Relaxed crystal structures

Ca2TiSe4 (Immm), relaxed in r2SCAN:
{"group": "Immm", "cell": {"a": 3.866, "b": 6.573, "c": 13.117}, "sites": [["Ca", "4i", 0, 0, 0.3487], ["Ti", "2b", 0, 0.5, 0.5], ["Se", "4g", 0, 0.2664, 0], ["Se", "4j", 0.5, 0, 0.1903]]}

Ca2TiSe4 (Pbam), relaxed in r2SCAN:
{"group": "Pbam", "cell": {"a": 7.288, "b": 11.997, "c": 3.955}, "sites": [["Ti", "2a", 0, 0, 0], ["Ca", "4h", 0.0987, 0.3179, 0.5], ["Se", "4h", 0.2283, 0.0478, 0.5], ["Se", "4g", 0.3846, 0.3006, 0]]}

Ca2TiSe4 (Pnma), relaxed in r2SCAN:
{"group": "Pnma", "cell": {"a": 14.32, "b": 8.533, "c": 6.726}, "sites": [["Ca", "4a", 0, 0, 0], ["Ca", "4c", 0.2683, 0.25, 0.9886], ["Ti", "4c", 0.0918, 0.25, 0.4045], ["Se", "4c", 0.0907, 0.25, 0.7584], ["Se", "4c", 0.4376, 0.25, 0.2341], ["Se", "8d", 0.1676, 0.0283, 0.2585]]}

Ca2TiSe4 (Cm), relaxed in r2SCAN:
{"group": "Cm", "cell": {"a": 5.995, "b": 17.817, "c": 33.799, "beta": 90.74}, "sites": [["Ti", "2a", 0.0156, 0, 0.0933], ["Ti", "4b", 0.0115, 0.2006, 0.0913], ["Ti", "4b", 0.0136, 0.3991, 0.0926], ["Ti", "2a", 1.0066, 0, 0.904], ["Ti", "4b", 1.0068, 0.1981, 0.9045], ["Ti", "4b", 1.0108, 0.4005, 0.9046], ["Se", "2a", 0.6813, 0, 0.139], ["Se", "4b", 0.6811, 0.2008, 0.1368], ["Se", "4b", 0.6812, 0.3986, 0.1383], ["Se", "2a", 0.3455, 0, 0.0478], ["Se", "4b", 0.3452, 0.1992, 0.046], ["Se", "4b", 0.3455, 0.4013, 0.0472], ["Se", "2a", 0.3404, 0, 0.8582], ["Se", "4b", 0.3391, 0.1995, 0.8585], ["Se", "4b", 0.3397, 0.3999, 0.8593], ["Se", "2a", 0.6748, 0, 0.9501], ["Se", "4b", 0.6744, 0.2006, 0.9494], ["Se", "4b", 0.6768, 0.4005, 0.95], ["Ca", "2a", 0.7583, 0, 0.2386], ["Ca", "4b", 0.7586, 0.3343, 0.2395], ["Se", "2a", 0.2595, 0, 0.2379], ["Se", "4b", 0.2599, 0.3333, 0.238], ["Ca", "2a", 0.2658, 0, 0.3251], ["Ca", "4b", 0.2657, 0.3334, 0.3256], ["Se", "2a", 0.7658, 0, 0.3256], ["Se", "4b", 0.7657, 0.3332, 0.326], ["Ca", "2a", 0.7721, 0, 0.4131], ["Ca", "4b", 0.7721, 0.3332, 0.4135], ["Se", "2a", 0.2721, 0, 0.413], ["Se", "4b", 0.2721, 0.3333, 0.4136], ["Ca", "2a", 0.2784, 0, 0.4999], ["Ca", "4b", 0.2784, 0.3333, 0.5014], ["Se", "2a", -0.2216, 0, 0.5006], ["Se", "4b", -0.2216, 0.3333, 0.5014], ["Ca", "2a", -0.2152, 0, 0.5883], ["Ca", "4b", -0.2152, 0.3324, 0.5891], ["Se", "2a", 0.2847, 0, 0.5867], ["Se", "4b", 0.2848, 0.3326, 0.5895], ["Ca", "2a", 0.2908, 0, 0.6705], ["Ca", "4b", 0.2913, 0.3376, 0.6785], ["Se", "2a", -0.2089, 0, 0.6743], ["Se", "4b", -0.2087, 0.3358, 0.6786], ["Ca", "4b", -0.201, 0.3214, 0.7648], ["Se", "4b", 0.2974, 0.3356, 0.7653]]}

Ca2TiSe4 (Fd-3m), relaxed in r2SCAN:
{"group": "Fd-3m", "origin": 2, "cell": {"a": 11.557}, "sites": [["Ti", "8a", 0.125, 0.125, 0.125], ["Ca", "16d", 0.5, 0.5, 0.5], ["Se", "32e", 0.2453, 0.2453, 0.2453]]}

Ca2TiSe4 (P1), relaxed in r2SCAN:
{"group": "P1", "cell": {"a": 6.016, "b": 9.372, "c": 36.726, "alpha": 89.95, "beta": 90.11, "gamma": 108.73}, "sites": [["Ti", "1a", 0, 0, 0.0857], ["Ti", "1a", 0.1972, 0.402, 0.084], ["Ti", "1a", 0.3968, 0.7987, 0.0847], ["Ti", "1a", 0.6, 0.2022, 0.0853], ["Ti", "1a", 0.7956, 0.6, 0.0835], ["Ti", "1a", 0.0002, -0.0028, 0.911], ["Ti", "1a", 0.2048, 0.4031, 0.9121], ["Ti", "1a", 0.4044, 0.8003, 0.9114], ["Ti", "1a", 0.5982, 0.2001, 0.9118], ["Ti", "1a", 0.8049, 0.6008, 0.9122], ["Ti", "1a", 0.2838, -0.039, 0.7691], ["Se", "1a", 0.6631, -0.0004, 0.1277], ["Se", "1a", 0.8646, 0.4029, 0.126], ["Se", "1a", 0.062, 0.7974, 0.1268], ["Se", "1a", 0.2649, 0.203, 0.1274], ["Se", "1a", 0.4632, 0.5996, 0.1255], ["Se", "1a", 0.3328, 0.0015, 0.0437], ["Se", "1a", 0.5312, 0.3982, 0.0423], ["Se", "1a", 0.7341, 0.8036, 0.0429], ["Se", "1a", 0.9315, 0.1983, 0.0434], ["Se", "1a", 0.1329, 0.6016, 0.042], ["Se", "1a", 0.6689, 0.0012, 0.9532], ["Se", "1a", 0.8675, 0.3993, 0.9537], ["Se", "1a", 0.0697, 0.8019, 0.9535], ["Se", "1a", 0.2648, 0.1998, 0.9531], ["Se", "1a", 0.4693, 0.6012, 0.9539], ["Se", "1a", 0.3362, -0.0004, 0.8695], ["Se", "1a", 0.5387, 0.4023, 0.8701], ["Se", "1a", 0.7372, 0.7994, 0.8696], ["Se", "1a", 0.9358, 0.2024, 0.8692], ["Se", "1a", 0.1379, 0.6006, 0.87], ["Ca", "1a", 0.7198, -0.03, 0.2194], ["Ca", "1a", 0.0537, 0.6369, 0.2204], ["Ca", "1a", 0.3851, 0.3003, 0.2199], ["Se", "1a", 0.2208, -0.0309, 0.2191], ["Se", "1a", 0.5546, 0.6357, 0.2191], ["Se", "1a", 0.8878, 0.3025, 0.2192], ["Se", "1a", 0.7215, -0.0311, 0.2999], ["Se", "1a", 0.0547, 0.6356, 0.3001], ["Se", "1a", 0.3882, 0.3025, 0.3], ["Ca", "1a", 0.2217, -0.0308, 0.2992], ["Ca", "1a", 0.5548, 0.6358, 0.2994], ["Ca", "1a", 0.888, 0.302, 0.2994], ["Ca", "1a", 0.7225, -0.031, 0.3801], ["Ca", "1a", 0.0556, 0.6354, 0.3803], ["Ca", "1a", 0.389, 0.3023, 0.3803], ["Se", "1a", 0.2225, -0.0311, 0.3804], ["Se", "1a", 0.5557, 0.6356, 0.3806], ["Se", "1a", 0.889, 0.3022, 0.3807], ["Se", "1a", 0.7236, -0.0311, 0.4611], ["Se", "1a", 0.0565, 0.6354, 0.4613], ["Se", "1a", 0.3898, 0.302, 0.4614], ["Ca", "1a", 0.2235, -0.0312, 0.4605], ["Ca", "1a", 0.5565, 0.6353, 0.4609], ["Ca", "1a", 0.8899, 0.3023, 0.461], ["Ca", "1a", 0.7251, -0.0312, 0.5412], ["Ca", "1a", 0.0569, 0.6345, 0.5417], ["Ca", "1a", 0.3907, 0.3028, 0.5418], ["Se", "1a", 0.225, -0.0313, 0.5413], ["Se", "1a", 0.5574, 0.6355, 0.5419], ["Se", "1a", 0.8903, 0.3019, 0.5424], ["Se", "1a", 0.7289, -0.0293, 0.6223], ["Se", "1a", 0.0584, 0.6366, 0.6227], ["Se", "1a", 0.3883, 0.2985, 0.6233], ["Ca", "1a", 0.2279, -0.0322, 0.6201], ["Ca", "1a", 0.5571, 0.6338, 0.6227], ["Ca", "1a", 0.8909, 0.3038, 0.6232], ["Ca", "1a", 0.7322, -0.0401, 0.7016], ["Ca", "1a", 0.0565, 0.634, 0.7045], ["Ca", "1a", 0.3915, 0.3121, 0.7045], ["Se", "1a", 0.2379, -0.0292, 0.702], ["Se", "1a", 0.5566, 0.6344, 0.7013], ["Se", "1a", 0.8876, 0.3026, 0.7061], ["Se", "1a", 0.6681, -0.0391, 0.7799], ["Se", "1a", 0.3217, 0.2268, 0.7835], ["Se", "1a", 0.04, 0.7139, 0.7829], ["Ca", "1a", 0.853, 0.2821, 0.786]]}

Ca2TiSe4 (C2/m), relaxed in r2SCAN:
{"group": "C2/m", "cell": {"a": 13.693, "b": 15.93, "c": 7.968, "beta": 124.16}, "sites": [["Ti", "4g", 0, 0.1289, 0], ["Ti", "4i", 0.2464, 0, -0.0231], ["Ca", "4g", 0, 0.3763, 0], ["Ca", "4h", 0, 0.1173, 0.5], ["Ca", "4h", 0, 0.3695, 0.5], ["Ca", "4f", 0.25, 0.25, 0.5], ["Se", "4i", -0.0168, 0, 0.2024], ["Se", "8j", 0.2237, 0.1151, 0.2168], ["Se", "4i", 0.472, 0, 0.2329], ["Se", "8j", 0.0003, 0.2395, 0.237], ["Se", "8j", 0.7516, 0.1159, 0.2252]]}

Ca2TiSe4 (P1), relaxed in r2SCAN:
{"group": "P1", "cell": {"a": 7.257, "b": 7.257, "c": 43.532, "alpha": 88.41, "beta": 93.21, "gamma": 120}, "sites": [["Ti", "1a", 0, 0, 0], ["Ti", "1a", 0.4965, -0.007, 0.0001], ["Ti", "1a", 0.0066, 0.5033, 0.0001], ["Ti", "1a", 0.4965, 0.5032, 0.0002], ["Ti", "1a", 0.0584, 0.0108, 0.1426], ["Ti", "1a", 0.5475, -0.0108, 0.1429], ["Ti", "1a", 0.0366, 0.4994, 0.143], ["Ti", "1a", 0.5483, 0.5003, 0.1429], ["Ti", "1a", 0.5763, -0.026, 0.2818], ["Ti", "1a", 0.1178, 0.5081, 0.2818], ["Ti", "1a", 0.5837, 0.5159, 0.2818], ["Se", "1a", 0.3215, 0.6665, 0.9648], ["Se", "1a", 0.8197, 0.6663, 0.9647], ["Se", "1a", 0.3216, 0.165, 0.9647], ["Se", "1a", 0.8229, 0.1682, 0.9647], ["Se", "1a", 0.6777, 0.3333, 0.033], ["Se", "1a", 0.1775, 0.3325, 0.0341], ["Se", "1a", 0.6788, 0.8336, 0.0341], ["Se", "1a", 0.1778, 0.8338, 0.0341], ["Se", "1a", 0.3723, 0.6689, 0.1085], ["Se", "1a", 0.869, 0.6638, 0.1085], ["Se", "1a", 0.3679, 0.1672, 0.1084], ["Se", "1a", 0.8695, 0.1669, 0.1086], ["Se", "1a", 0.7282, 0.3361, 0.1774], ["Se", "1a", 0.2259, 0.3302, 0.1772], ["Se", "1a", 0.7242, 0.8333, 0.1772], ["Se", "1a", 0.2256, 0.8341, 0.1771], ["Se", "1a", 0.4139, 0.666, 0.2461], ["Se", "1a", 0.9109, 0.6496, 0.2556], ["Se", "1a", 0.4334, 0.1768, 0.2556], ["Se", "1a", 0.9059, 0.1719, 0.2555], ["Se", "1a", 0.2812, 0.34, 0.3176], ["Se", "1a", 0.7632, 0.8359, 0.3176], ["Se", "1a", 0.2675, 0.8218, 0.3175], ["Ca", "1a", 0.1209, -0.0009, 0.3679], ["Ca", "1a", 0.4542, 0.6657, 0.3684], ["Se", "1a", 0.4598, -0.0055, 0.4036], ["Se", "1a", 0.1374, 0.3306, 0.4036], ["Se", "1a", 0.8012, 0.6721, 0.4035], ["Ca", "1a", 0.8123, 0.0027, 0.4422], ["Ca", "1a", 0.1421, 0.662, 0.4422], ["Ca", "1a", 0.4829, 0.3326, 0.4422], ["Se", "1a", 0.1593, -0.0008, 0.4824], ["Se", "1a", 0.4926, 0.6658, 0.4824], ["Se", "1a", 0.826, 0.3325, 0.4825], ["Ca", "1a", 0.5048, -0.0018, 0.5215], ["Ca", "1a", 0.1734, 0.3325, 0.5215], ["Ca", "1a", 0.8392, 0.6669, 0.5215], ["Se", "1a", 0.8525, -0.0005, 0.5613], ["Se", "1a", 0.1856, 0.6656, 0.5613], ["Se", "1a", 0.5194, 0.3326, 0.5613], ["Ca", "1a", 0.199, -0.0007, 0.6006], ["Ca", "1a", 0.5324, 0.666, 0.6006], ["Ca", "1a", 0.8657, 0.3326, 0.6006], ["Se", "1a", 0.5457, -0.0006, 0.6402], ["Se", "1a", 0.2124, 0.3326, 0.6402], ["Se", "1a", 0.879, 0.6661, 0.6402], ["Ca", "1a", 0.8923, -0.0006, 0.6797], ["Ca", "1a", 0.2256, 0.6661, 0.6797], ["Ca", "1a", 0.5589, 0.3327, 0.6797], ["Se", "1a", 0.2388, -0.0008, 0.7191], ["Se", "1a", 0.5719, 0.6661, 0.7191], ["Se", "1a", 0.9058, 0.3331, 0.7191], ["Ca", "1a", 0.5865, 0.0005, 0.7586], ["Ca", "1a", 0.2521, 0.3318, 0.7586], ["Ca", "1a", 0.9178, 0.6662, 0.7586], ["Se", "1a", 0.932, -0.0004, 0.798], ["Se", "1a", 0.2653, 0.6662, 0.7979], ["Se", "1a", 0.5987, 0.3329, 0.798], ["Ca", "1a", 0.2787, -0.004, 0.8376], ["Ca", "1a", 0.6083, 0.6662, 0.8376], ["Ca", "1a", 0.949, 0.3366, 0.8376], ["Se", "1a", 0.6302, 0.0049, 0.877], ["Se", "1a", 0.2921, 0.328, 0.877], ["Se", "1a", 0.9534, 0.6662, 0.877], ["Ca", "1a", 0.9699, -0.0003, 0.9106], ["Ca", "1a", 0.6366, 0.3331, 0.9108]]}

Ca2TiSe4 (Pbca), relaxed in r2SCAN:
{"group": "Pbca", "cell": {"a": 6.836, "b": 7.301, "c": 14.361}, "sites": [["Ti", "4a", 0, 0, 0], ["Ca", "8c", 0.0025, 0.0968, 0.3556], ["Se", "8c", 0.1894, 0.3039, 0.0405], ["Se", "8c", 0.9006, 0.9791, 0.1688]]}

Ca2TiSe4 (P21), relaxed in r2SCAN:
{"group": "P2_1", "cell": {"a": 6.867, "b": 7.037, "c": 8.064, "beta": 107.51}, "sites": [["Ca", "2a", 0.7461, 0.3019, 0.5607], ["Ca", "2a", 0.7124, 0.29, 0.0503], ["Ti", "2a", 0.2502, 0.2576, 0.1895], ["Se", "2a", 0.0605, 0.197, 0.8974], ["Se", "2a", 0.0505, 0.2106, 0.3795], ["Se", "2a", 0.5095, 1.02, 0.2608], ["Se", "2a", 0.4807, 0.5247, 0.2482]]}

Ca5Ti3Se11 (P1), no spin, relaxed in r2SCAN:
{"group": "P1", "cell": {"a": 6.008, "b": 9.325, "c": 18.762, "alpha": 98.27, "beta": 90.5, "gamma": 108.71}, "sites": [["Ti", "1a", 0, 0, 0], ["Ti", "1a", 0.2013, 0.4011, 0.0025], ["Ti", "1a", 0.3969, 0.8028, -0.0033], ["Ti", "1a", 0.6036, 0.2018, 0.0036], ["Ti", "1a", 0.7944, 0.6031, -0.001], ["Ti", "1a", 0.6811, 0.7488, 0.7187], ["Se", "1a", 0.6789, 0.0246, 0.0842], ["Se", "1a", 0.8826, 0.4337, 0.0859], ["Se", "1a", 0.0798, 0.8262, 0.0807], ["Se", "1a", 0.2807, 0.2286, 0.087], ["Se", "1a", 0.4786, 0.6315, 0.0815], ["Se", "1a", 0.3209, -0.0212, 0.9172], ["Se", "1a", 0.517, 0.3711, 0.9192], ["Se", "1a", 0.7186, 0.776, 0.915], ["Se", "1a", 0.9192, 0.1761, 0.9198], ["Se", "1a", 0.1138, 0.5696, 0.9152], ["Ca", "1a", 0.6974, 0.9289, 0.2697], ["Ca", "1a", 0.0287, 0.5901, 0.2666], ["Ca", "1a", 0.3619, 0.2595, 0.2683], ["Se", "1a", 0.1973, 0.926, 0.2674], ["Se", "1a", 0.5312, 0.592, 0.2655], ["Se", "1a", 0.8633, 0.2598, 0.269], ["Se", "1a", 0.7262, 0.9774, 0.4283], ["Se", "1a", 0.0624, 0.6435, 0.4269], ["Se", "1a", 0.3943, 0.3159, 0.4292], ["Ca", "1a", 0.2275, 0.98, 0.4271], ["Ca", "1a", 0.5629, 0.6438, 0.4215], ["Ca", "1a", 0.8917, 0.3106, 0.4276], ["Ca", "1a", 0.7568, 1.0333, 0.5894], ["Ca", "1a", 0.1045, 0.7049, 0.5838], ["Ca", "1a", 0.4137, 0.3552, 0.5894], ["Se", "1a", 0.2554, 1.0306, 0.5838], ["Se", "1a", 0.6003, 0.6953, 0.5857], ["Se", "1a", 0.92, 0.3659, 0.5927], ["Se", "1a", 0.6914, 1.0074, 0.7459], ["Se", "1a", 0.4583, 0.4905, 0.7469], ["Se", "1a", 0.0696, 0.7549, 0.7395], ["Ca", "1a", 0.9335, 0.4338, 0.7501]]}

Ca2TiSe4 (P2/c), relaxed in r2SCAN:
{"group": "P2/c", "cell": {"a": 7.384, "b": 31.145, "c": 6.744, "beta": 109.66}, "sites": [["Ca", "2e", 0, 0.0347, 0.25], ["Ca", "2e", 0, 0.1713, 0.25], ["Ca", "2e", 0, 0.7633, 0.25], ["Ca", "2e", 0, 0.8971, 0.25], ["Ca", "2f", 0.5, 0.1028, 0.25], ["Ca", "2f", 0.5, 0.2427, 0.25], ["Ca", "2f", 0.5, 0.8257, 0.25], ["Ca", "2f", 0.5, 0.9654, 0.25], ["Ti", "2e", 0, 0.3018, 0.25], ["Ti", "2e", 0, 0.418, 0.25], ["Ti", "2e", 0, 0.5304, 0.25], ["Ti", "2e", 0, 0.6424, 0.25], ["Se", "4g", 0.2036, 0.3577, 0.4991], ["Se", "4g", 0.2111, 0.4166, 0.998], ["Se", "4g", 0.2123, 0.471, 0.4987], ["Se", "4g", 0.2155, 0.3056, 0.0123], ["Se", "4g", 0.235, 0.2418, 0.483], ["Se", "4g", 0.2496, 0.0342, 0.9999], ["Se", "4g", 0.2515, 0.1035, 0.5017], ["Se", "4g", 0.255, 0.1716, 0.0009]]}
